Relaxed point defects in ZnGeP2 (P-4m2)

Each is one defect in a periodic cell, named by the atoms that it adds and removes. Nearby atoms may have rearranged, and its site needn't be the most stable one. Unless it was free, the lattice is the bulk crystal's, which may come from another functional.

One Zn vacancy (Ge16P32Zn15, net moment 1.6 μB), relaxed in r2SCAN:
63
Lattice="0 0 10.9672 -7.6114 -7.6114 -5.4836 7.6114 -7.6114 5.4836" pbc="T T T"
P -1.9 -11.433 -1.358
P -1.901 -7.611 -1.356
P -1.9 -3.789 -1.358
P -5.698 -7.611 -1.34
Zn 0 -11.527 0.013
Zn -3.798 -7.611 0.007
Zn 0 -7.611 0.006
Zn -3.803 -3.803 0
Zn 0 -3.696 0.013
P 0 -13.529 1.318
P 0 -1.694 1.318
P 0 -9.556 1.351
P -3.809 -9.514 1.354
P -3.809 -5.709 1.354
P 0 -5.667 1.351
Ge -1.868 -13.333 2.734
Ge 1.868 -13.333 2.734
Ge -5.722 -9.479 2.749
Ge -1.912 -9.523 2.742
Ge 1.912 -9.523 2.742
Ge -5.722 -5.744 2.749
Ge -1.912 -5.699 2.742
Ge 1.912 -5.699 2.742
Ge -1.868 -1.89 2.734
Ge 1.868 -1.89 2.734
P -1.902 -11.42 4.129
P 1.902 -11.42 4.129
P -1.945 -7.611 4.132
P 1.945 -7.611 4.132
P -1.902 -3.803 4.129
P 1.902 -3.803 4.129
P -5.918 -7.611 4.166
Zn 0 -11.409 5.477
Zn -3.916 -7.611 5.471
Zn 0 -7.611 5.478
Zn 3.916 -7.611 5.471
Zn -3.809 -3.809 5.484
Zn 0 -3.814 5.477
Zn 3.809 -3.809 5.484
Zn 0 0 5.484
P 0 -13.309 6.824
P -3.822 -9.511 6.842
P 0 -9.512 6.839
P 3.822 -9.511 6.842
P -3.822 -5.712 6.842
P 0 -5.711 6.839
P 3.822 -5.712 6.842
P 0 -1.914 6.824
Ge -1.908 -9.52 8.225
Ge 1.908 -9.52 8.225
Ge -1.908 -5.703 8.225
Ge 1.908 -5.703 8.225
P 1.9 -11.433 9.609
P 1.901 -7.611 9.611
P 5.698 -7.611 9.627
P 1.9 -3.789 9.609
Zn 3.798 -7.611 10.974
Zn 3.803 -3.803 10.967
P 3.809 -9.514 12.322
P 3.809 -5.709 12.322
Ge 5.722 -9.479 13.716
Ge 5.722 -5.744 13.716
P 5.918 -7.611 15.133
